Relaxed crystal structures

Mg2CdZn2Te5 (I-4m2), relaxed in r2SCAN:
{"group": "I-4m2", "cell": {"a": 4.47, "c": 31.975}, "sites": [["Mg", "4e", 0, 0, 0.198], ["Cd", "2a", 0, 0, 0], ["Zn", "4e", 0, 0, 0.4003], ["Te", "2c", 0, 0.5, 0.25], ["Te", "4f", 0, 0.5, 0.0539], ["Te", "4f", 0, 0.5, 0.6459]]}
